Relaxed structures: Fm-3m Rh(100) on R-3m KLaO2(10-14)

4 cells of Rh(100) on 1 of KLaO2(10-14), with [001] along [1-210]; the film is strained by −1.1% and −2.4% in the plane and +1.6% along its normal. The learned potential PET-MAD placed the film on the substrate, for up to three pairs of terminations. DFT then relaxed up to 6 Å on each side of the interface, with the rest of the substrate held and the rest of the film rigid, and the same atoms of each slab alone.

The interface (7 K, 7 La, 14 O and 28 Rh atoms), relaxed in r2SCAN+rVV10:
56
Lattice="3.7033 0 0 0 7.5034 0 0 0 43.2" pbc="T T F"
K 0.004 4.115 6.523
O 1.85 6.309 6.618
La 3.703 0.26 6.683
O 1.851 1.926 6.868
O 0.002 0.546 9.018
La 1.849 2.17 9.223
K 1.853 5.883 9.284
O 3.702 3.742 9.464
O 1.852 2.35 11.698
K 0 0.192 11.894
La 0 3.944 11.894
O 1.852 5.538 12.089
O 0 4.178 14.334
K 1.852 2.02 14.529
La 1.852 5.772 14.529
O 0 7.366 14.724
O 1.852 6.005 16.969
La 0 0.096 17.164
K 0 3.848 17.164
O 1.852 1.69 17.36
O 0 0.305 19.603
La 1.851 1.91 19.808
K 1.851 5.647 19.858
O 0 3.531 20.094
O 1.851 2.049 22.169
K 0 7.382 22.394
La 3.703 3.593 22.53
O 1.851 5.201 22.813
Rh 1.851 5.35 24.903
Rh 1.851 1.579 25.169
Rh 3.703 3.459 25.347
Rh 3.702 7.197 25.319
Rh 3.702 1.568 27.12
Rh 1.851 3.465 27.124
Rh 3.702 5.331 27.108
Rh 1.851 7.186 27.106
Rh 1.851 1.573 29.043
Rh 3.702 3.452 29.048
Rh 1.851 5.327 29.022
Rh 3.702 7.197 29.045
Rh 3.702 1.575 30.956
Rh 1.851 3.451 30.956
Rh 3.702 5.327 30.956
Rh 1.851 7.203 30.956
Rh 1.851 1.576 32.879
Rh 3.702 3.452 32.879
Rh 1.851 5.328 32.879
Rh 3.702 7.203 32.879
Rh 3.702 1.574 34.796
Rh 1.851 3.45 34.796
Rh 3.702 5.325 34.796
Rh 1.851 7.201 34.796
Rh 1.853 1.575 36.65
Rh 0.001 3.451 36.65
Rh 1.853 5.327 36.65
Rh 0.001 7.202 36.65

The slab of R-3m KLaO2(10-14) alone (7 K, 7 La and 14 O atoms), relaxed in r2SCAN+rVV10:
28
Lattice="3.7033 0 0 0 7.5034 0 0 0 30.24" pbc="T T F"
K 0.004 4.115 7.108
O 1.85 6.309 7.204
La 3.703 0.26 7.269
O 1.851 1.926 7.454
O 0.002 0.546 9.603
La 1.849 2.17 9.809
K 1.853 5.883 9.87
O 3.702 3.742 10.05
O 1.852 2.35 12.284
K 0 0.192 12.479
La 0 3.944 12.479
O 1.852 5.538 12.675
O 0 4.178 14.919
K 1.852 2.02 15.115
La 1.852 5.772 15.115
O 0 7.366 15.31
O 1.852 6.005 17.555
La 0 0.096 17.75
K 0 3.848 17.75
O 1.852 1.69 17.945
O 0.002 0.315 20.202
La 1.853 1.881 20.417
K 1.854 5.663 20.357
O 0.001 3.514 20.633
O 1.854 2.139 22.798
La 0.001 3.787 22.955
O 1.854 5.251 23.029
K 0.008 7.443 23.097

The strained slab of Fm-3m Rh(100) alone (28 Rh atoms), relaxed in r2SCAN+rVV10:
28
Lattice="3.7033 0 0 0 7.5034 0 0 0 25.6" pbc="T T F"
Rh 1.85 1.451 7.087
Rh 3.702 3.327 7.087
Rh 1.85 5.204 7.087
Rh 3.701 7.079 7.087
Rh 3.701 1.452 8.953
Rh 1.85 3.327 8.952
Rh 3.701 5.203 8.953
Rh 1.85 7.079 8.953
Rh 1.85 1.452 10.88
Rh 3.701 3.328 10.88
Rh 1.85 5.203 10.88
Rh 3.701 7.079 10.88
Rh 3.701 1.452 12.801
Rh 1.85 3.328 12.801
Rh 3.701 5.204 12.801
Rh 1.85 7.08 12.801
Rh 1.85 1.453 14.724
Rh 3.701 3.328 14.724
Rh 1.85 5.204 14.724
Rh 3.701 7.08 14.724
Rh 3.701 1.45 16.641
Rh 1.85 3.326 16.641
Rh 3.701 5.202 16.641
Rh 1.85 7.078 16.641
Rh 1.852 1.452 18.495
Rh 0 3.328 18.495
Rh 1.852 5.203 18.495
Rh 0 7.079 18.495
